Relaxed structures from a DFT study of CCN adsorbed on Si-terminated NbSi2(10-12)

They can include metastable forms and reference structures, such as a clean host or a free molecule. Learned potentials proposed many of the starting structures, and made any amorphous part.

A slab (C2NNb27Si60), relaxed in rev-vdW-DF2 with the first 45 atoms held:
90
Lattice="14.3393 0 0 -4.658 10.7008 0 0 0 22.5" pbc="T T F"
Si 10.837 1.617 6
Si 6.56 2.243 6.037
Si -0.275 5.184 6
Si 9.787 5.81 6.037
Si 2.952 8.751 6
Si -1.325 9.377 6.037
Si 13.782 0.504 6.487
Si 2.67 4.071 6.487
Si 5.897 7.638 6.487
Nb 8.364 0.541 6.881
Si 4.105 1.081 6.863
Nb 11.592 4.108 6.881
Si 7.332 4.648 6.863
Nb 0.479 7.674 6.881
Si 10.559 8.215 6.863
Nb 0.284 2.986 7.313
Nb 3.511 6.553 7.313
Nb 6.738 10.12 7.313
Nb 1.702 0.082 7.744
Nb 4.929 3.648 7.744
Nb 8.156 7.215 7.744
Si 9.119 3.031 7.763
Si -1.993 6.598 7.763
Si 1.234 10.165 7.763
Si 12.238 1.901 8.138
Si 1.126 5.468 8.138
Si 4.353 9.035 8.138
Si 6.803 2.023 8.588
Si 2.526 2.649 8.626
Si 10.03 5.59 8.588
Si 5.753 6.216 8.626
Si -1.082 9.157 8.588
Si 8.981 9.783 8.626
Si 9.748 0.911 9.076
Si -1.364 4.478 9.076
Si 1.863 8.045 9.076
Nb 4.331 0.947 9.47
Si 0.071 1.487 9.451
Nb 7.558 4.514 9.47
Si 3.298 5.054 9.451
Nb 10.785 8.081 9.47
Si 6.525 8.621 9.451
Nb 10.589 3.393 9.901
Nb -0.523 6.96 9.901
Nb 2.704 10.526 9.901
Nb 12.004 0.496 10.316
Si 5.077 3.411 10.322
Nb 0.893 4.067 10.309
Si 8.345 7.001 10.337
Nb 4.114 7.626 10.343
Si -2.795 10.562 10.323
Si 8.227 2.291 10.723
Si 11.461 5.849 10.713
Si 0.34 9.428 10.713
Si 5.969 5.954 11.116
Si 2.732 2.44 11.246
Si 12.824 3.064 11.17
Si 1.719 6.613 11.16
Si 9.223 9.609 11.155
Si 4.944 10.197 11.24
Si 5.728 1.297 11.722
Si 8.931 4.888 11.706
Si -2.194 8.439 11.696
Nb 0.32 1.405 12.031
Nb 6.733 8.453 11.95
Nb 3.531 4.941 12.063
Si 2.507 9.045 12.144
Si 10.438 1.909 12.245
Si -0.666 5.506 12.228
Nb 3.37 0.202 12.409
Nb 6.575 3.743 12.411
Nb 9.634 7.487 12.573
Nb 8.006 0.855 12.88
Si 1.169 3.93 12.936
Nb 11.171 4.48 12.893
Nb 0.041 8.029 12.868
Si 12.386 0.568 12.999
Si 4.399 7.482 13.061
Si 4.197 2.61 13.197
Si -3.633 9.841 13.157
Si 6.411 6.076 13.504
Si -1.169 3.019 13.596
Si 8.922 3.293 13.636
Si 1.949 6.482 13.578
Si -2.256 6.896 13.62
Si 1.057 10.41 13.63
N 7.767 7.266 13.699
C 8.025 8.588 13.796
Si 5.154 9.741 13.793
C 7.118 9.701 13.85

A slab (C2NNb27Si60), relaxed in rev-vdW-DF2 with the first 45 atoms held:
90
Lattice="14.3393 0 0 -4.658 10.7008 0 0 0 22.5" pbc="T T F"
Si 10.837 1.617 6
Si 6.56 2.243 6.037
Si -0.275 5.184 6
Si 9.787 5.81 6.037
Si 2.952 8.751 6
Si -1.325 9.377 6.037
Si 13.782 0.504 6.487
Si 2.67 4.071 6.487
Si 5.897 7.638 6.487
Nb 8.364 0.541 6.881
Si 4.105 1.081 6.863
Nb 11.592 4.108 6.881
Si 7.332 4.648 6.863
Nb 0.479 7.674 6.881
Si 10.559 8.215 6.863
Nb 0.284 2.986 7.313
Nb 3.511 6.553 7.313
Nb 6.738 10.12 7.313
Nb 1.702 0.082 7.744
Nb 4.929 3.648 7.744
Nb 8.156 7.215 7.744
Si 9.119 3.031 7.763
Si -1.993 6.598 7.763
Si 1.234 10.165 7.763
Si 12.238 1.901 8.138
Si 1.126 5.468 8.138
Si 4.353 9.035 8.138
Si 6.803 2.023 8.588
Si 2.526 2.649 8.626
Si 10.03 5.59 8.588
Si 5.753 6.216 8.626
Si -1.082 9.157 8.588
Si 8.981 9.783 8.626
Si 9.748 0.911 9.076
Si -1.364 4.478 9.076
Si 1.863 8.045 9.076
Nb 4.331 0.947 9.47
Si 0.071 1.487 9.451
Nb 7.558 4.514 9.47
Si 3.298 5.054 9.451
Nb 10.785 8.081 9.47
Si 6.525 8.621 9.451
Nb 10.589 3.393 9.901
Nb -0.523 6.96 9.901
Nb 2.704 10.526 9.901
Nb 12.005 0.493 10.3
Si 5.091 3.428 10.34
Nb 0.901 4.058 10.343
Si 8.329 6.998 10.326
Nb 4.123 7.627 10.299
Si -2.807 10.558 10.317
Si 8.241 2.282 10.68
Si 11.454 5.87 10.714
Si 0.34 9.434 10.703
Si 2.783 2.426 11.171
Si 12.845 3.068 11.176
Si 5.978 6.009 11.219
Si 1.73 6.631 11.189
Si 9.176 9.559 11.247
Si 4.938 10.193 11.16
Si 5.697 1.317 11.686
Si 8.934 4.886 11.734
Si -2.186 8.456 11.711
Nb 0.299 1.366 12.044
Nb 6.743 8.537 12.034
Nb 3.563 4.939 12.068
Si 10.488 1.881 12.181
Si -0.657 5.485 12.193
Si 2.554 9.046 12.227
Nb 3.343 0.18 12.4
Nb 6.614 3.775 12.43
Nb 9.817 7.332 12.425
Si 12.27 0.263 12.937
Nb 7.955 0.908 12.856
Nb 11.2 4.457 12.878
Si 4.345 7.43 12.911
Nb 0.084 8.024 12.851
Si 1.238 3.762 13.019
Si 7.464 6.351 13.216
Si -3.719 9.743 13.218
Si 3.356 2.512 13.533
Si 12.901 2.677 13.577
Si 9.01 3.199 13.595
Si 1.641 6.143 13.601
Si -2.185 6.861 13.602
Si 5.013 9.852 13.576
Si 1.025 10.449 13.61
C 4.691 3.762 13.772
C 5.575 4.595 14.277
N 6.678 5.196 14.358

A slab (C2NNb27Si60), relaxed in rev-vdW-DF2 with the first 45 atoms held:
90
Lattice="14.3393 0 0 -4.658 10.7008 0 0 0 22.5" pbc="T T F"
Si 10.837 1.617 6
Si 6.56 2.243 6.037
Si -0.275 5.184 6
Si 9.787 5.81 6.037
Si 2.952 8.751 6
Si -1.325 9.377 6.037
Si 13.782 0.504 6.487
Si 2.67 4.071 6.487
Si 5.897 7.638 6.487
Nb 8.364 0.541 6.881
Si 4.105 1.081 6.863
Nb 11.592 4.108 6.881
Si 7.332 4.648 6.863
Nb 0.479 7.674 6.881
Si 10.559 8.215 6.863
Nb 0.284 2.986 7.313
Nb 3.511 6.553 7.313
Nb 6.738 10.12 7.313
Nb 1.702 0.082 7.744
Nb 4.929 3.648 7.744
Nb 8.156 7.215 7.744
Si 9.119 3.031 7.763
Si -1.993 6.598 7.763
Si 1.234 10.165 7.763
Si 12.238 1.901 8.138
Si 1.126 5.468 8.138
Si 4.353 9.035 8.138
Si 6.803 2.023 8.588
Si 2.526 2.649 8.626
Si 10.03 5.59 8.588
Si 5.753 6.216 8.626
Si -1.082 9.157 8.588
Si 8.981 9.783 8.626
Si 9.748 0.911 9.076
Si -1.364 4.478 9.076
Si 1.863 8.045 9.076
Nb 4.331 0.947 9.47
Si 0.071 1.487 9.451
Nb 7.558 4.514 9.47
Si 3.298 5.054 9.451
Nb 10.785 8.081 9.47
Si 6.525 8.621 9.451
Nb 10.589 3.393 9.901
Nb -0.523 6.96 9.901
Nb 2.704 10.526 9.901
Nb 12.009 0.499 10.347
Si 5.081 3.421 10.316
Nb 0.893 4.055 10.331
Si 8.301 6.995 10.315
Nb 4.119 7.634 10.309
Si -2.782 10.564 10.357
Si 8.219 2.298 10.703
Si 11.449 5.861 10.695
Si 0.347 9.414 10.693
Si 9.271 9.564 11.109
Si 2.768 2.452 11.206
Si 12.828 3.052 11.22
Si 5.96 6.012 11.234
Si 1.719 6.617 11.156
Si 4.948 10.19 11.166
Si 5.702 1.299 11.694
Si 8.936 4.88 11.702
Si -2.204 8.457 11.715
Nb 0.282 1.338 12.034
Nb 3.55 4.959 12.042
Si 10.36 1.936 12.127
Nb 6.785 8.526 12.083
Si -0.735 5.504 12.183
Si 2.581 9.073 12.211
Nb 6.59 3.772 12.386
Nb 9.789 7.288 12.403
Nb 3.369 0.234 12.47
Nb 11.191 4.443 12.848
Nb 7.947 0.904 12.87
Si 4.432 7.492 12.935
Nb 0.067 8.059 12.867
Si 12.185 0.393 13.048
Si 1.208 4.249 13.005
Si 4.308 2.685 13.18
Si 7.399 6.152 13.208
Si 9.232 9.478 13.488
Si 8.923 3.304 13.627
Si 2.095 6.644 13.587
Si -2.183 6.858 13.634
Si 5.116 9.997 13.593
Si 1.034 10.448 13.632
Si 12.802 2.667 13.768
N 1.841 0.698 13.919
C 0.397 2.792 13.942
C 1.188 1.714 14.123

A slab (C2NNb27Si60), relaxed in rev-vdW-DF2 with the first 45 atoms held:
90
Lattice="14.3393 0 0 -4.658 10.7008 0 0 0 22.5" pbc="T T F"
Si 10.837 1.617 6
Si 6.56 2.243 6.037
Si -0.275 5.184 6
Si 9.787 5.81 6.037
Si 2.952 8.751 6
Si -1.325 9.377 6.037
Si 13.782 0.504 6.487
Si 2.67 4.071 6.487
Si 5.897 7.638 6.487
Nb 8.364 0.541 6.881
Si 4.105 1.081 6.863
Nb 11.592 4.108 6.881
Si 7.332 4.648 6.863
Nb 0.479 7.674 6.881
Si 10.559 8.215 6.863
Nb 0.284 2.986 7.313
Nb 3.511 6.553 7.313
Nb 6.738 10.12 7.313
Nb 1.702 0.082 7.744
Nb 4.929 3.648 7.744
Nb 8.156 7.215 7.744
Si 9.119 3.031 7.763
Si -1.993 6.598 7.763
Si 1.234 10.165 7.763
Si 12.238 1.901 8.138
Si 1.126 5.468 8.138
Si 4.353 9.035 8.138
Si 6.803 2.023 8.588
Si 2.526 2.649 8.626
Si 10.03 5.59 8.588
Si 5.753 6.216 8.626
Si -1.082 9.157 8.588
Si 8.981 9.783 8.626
Si 9.748 0.911 9.076
Si -1.364 4.478 9.076
Si 1.863 8.045 9.076
Nb 4.331 0.947 9.47
Si 0.071 1.487 9.451
Nb 7.558 4.514 9.47
Si 3.298 5.054 9.451
Nb 10.785 8.081 9.47
Si 6.525 8.621 9.451
Nb 10.589 3.393 9.901
Nb -0.523 6.96 9.901
Nb 2.704 10.526 9.901
Nb 12.013 0.501 10.308
Si 5.087 3.434 10.336
Nb 0.891 4.065 10.313
Si 8.331 6.998 10.331
Nb 4.118 7.633 10.302
Si -2.802 10.555 10.316
Si 8.226 2.3 10.714
Si 11.441 5.863 10.713
Si 0.317 9.43 10.706
Si 2.718 2.433 11.233
Si 12.838 3.061 11.156
Si 5.991 6.008 11.151
Si 1.721 6.636 11.233
Si 9.2 9.561 11.243
Si 4.94 10.205 11.155
Si 5.685 1.351 11.711
Si -2.184 8.448 11.726
Si 8.87 4.89 11.783
Nb 3.538 4.942 12.018
Nb 6.762 8.551 12.019
Nb 0.302 1.38 12.05
Si 10.467 1.943 12.196
Si -0.684 5.465 12.176
Si 2.483 9.066 12.173
Nb 3.345 0.188 12.4
Nb 9.818 7.325 12.444
Nb 6.503 3.807 12.492
Si 12.301 0.367 12.931
Nb 7.947 0.911 12.87
Nb 11.162 4.467 12.871
Si 4.448 7.88 12.947
Nb 0.096 8.011 12.879
Si 1.147 3.937 12.966
Si 4.08 2.565 13.246
Si 7.369 6.352 13.214
Si -3.711 9.767 13.226
Si 13.035 2.876 13.579
Si 8.929 3.25 13.622
Si -2.176 6.852 13.619
Si 5.349 10.264 13.596
Si 1.022 10.451 13.633
Si 1.887 6.242 13.762
C 3.823 6.334 13.918
C 4.934 5.565 13.992
N 6.168 5.302 14.185
